Relaxed structures: Mo(110) on LiF(001) (rock salt structure)

The metal film is strained to fit the substrate, and the learned potential PET-MAD placed it. DFT then relaxed the substrate's upper half and the film's two nearest planes, with the rest of the film rigid.

The substrate's slab alone (40 F and 40 Li atoms), relaxed in r2SCAN+rVV10:
80
Lattice="5.619 5.619 0 -5.619 5.619 0 0 0 28.6233" pbc="T T F"
F -1.405 1.407 5.5
F 1.404 1.407 5.5
F -4.215 4.216 5.5
F -1.405 4.216 5.5
F 1.404 4.216 5.5
F 4.214 4.216 5.5
F -1.405 7.026 5.5
F 1.404 7.026 5.5
Li 0 0.003 5.559
Li -2.809 2.812 5.559
Li 0 2.812 5.559
Li 2.81 2.812 5.559
Li -2.809 5.622 5.559
Li 0 5.622 5.559
Li 2.81 5.622 5.559
Li 0 8.431 5.559
F 0 0.002 7.512
Li -1.404 1.407 7.5
Li 1.405 1.407 7.5
F -2.809 2.812 7.512
F 0 2.812 7.512
F 2.81 2.811 7.512
Li -4.214 4.216 7.5
Li -1.404 4.216 7.5
Li 1.405 4.216 7.5
Li 4.215 4.216 7.5
F -2.809 5.621 7.512
F 0 5.621 7.512
F 2.81 5.621 7.512
Li -1.404 7.026 7.5
Li 1.405 7.026 7.5
F 0 8.431 7.512
Li 0 0 9.497
F -1.405 1.405 9.497
F 1.405 1.405 9.497
Li -2.809 2.81 9.497
Li 0 2.809 9.497
Li 2.809 2.809 9.497
F -4.214 4.214 9.497
F -1.405 4.214 9.497
F 1.405 4.214 9.497
F 4.214 4.214 9.497
Li -2.809 5.619 9.497
Li 0 5.619 9.497
Li 2.809 5.619 9.497
F -1.405 7.024 9.497
F 1.405 7.024 9.497
Li 0 8.428 9.497
Li 1.402 1.402 11.489
F -0.003 2.807 11.477
F 2.807 2.807 11.477
Li -1.407 4.211 11.489
Li 1.402 4.211 11.489
Li 4.211 4.211 11.489
F -2.812 5.616 11.477
F -0.003 5.616 11.477
F 2.807 5.616 11.477
F 5.616 5.616 11.477
Li -1.407 7.021 11.489
Li 1.402 7.021 11.489
Li 4.212 7.021 11.489
F -0.003 8.426 11.477
F 2.807 8.426 11.477
Li 1.402 9.83 11.489
Li -0.004 2.808 13.426
Li 2.805 2.808 13.426
Li -2.814 5.617 13.426
Li -0.004 5.617 13.426
Li 2.805 5.617 13.426
Li 5.615 5.617 13.426
Li -0.004 8.427 13.426
Li 2.805 8.427 13.426
F -1.407 4.208 13.485
F 1.403 4.208 13.485
F -4.216 7.017 13.485
F -1.407 7.017 13.485
F 1.403 7.017 13.485
F 4.212 7.017 13.485
F -1.407 9.827 13.485
F 1.403 9.827 13.485

The strained film alone (36 Mo atoms), relaxed in r2SCAN+rVV10:
36
Lattice="5.619 5.619 0 -5.619 5.619 0 0 0 28.6233" pbc="T T F"
Mo 1.763 1.787 15.838
Mo -0.109 3.66 15.838
Mo 3.012 4.285 15.838
Mo -1.982 5.533 15.838
Mo 1.139 6.158 15.838
Mo 4.261 6.782 15.838
Mo -0.734 8.031 15.838
Mo 2.388 8.655 15.838
Mo 0.515 10.528 15.838
Mo 0.201 1.476 17.974
Mo -1.672 3.349 17.974
Mo 1.45 3.973 17.974
Mo 4.572 4.598 17.974
Mo -3.545 5.222 17.974
Mo -0.423 5.846 17.974
Mo 2.699 6.471 17.974
Mo -2.296 7.719 17.974
Mo 0.826 8.344 17.974
Mo 1.759 1.79 20.219
Mo -0.114 3.663 20.219
Mo 3.008 4.288 20.219
Mo -1.987 5.536 20.219
Mo 1.135 6.161 20.219
Mo 4.257 6.785 20.219
Mo -0.738 8.034 20.219
Mo 2.384 8.658 20.219
Mo 0.511 10.531 20.219
Mo 0.199 1.478 22.441
Mo -1.674 3.351 22.441
Mo 1.447 3.975 22.441
Mo 4.569 4.6 22.441
Mo -3.547 5.224 22.441
Mo -0.426 5.848 22.441
Mo 2.696 6.473 22.441
Mo -2.299 7.721 22.441
Mo 0.823 8.346 22.441
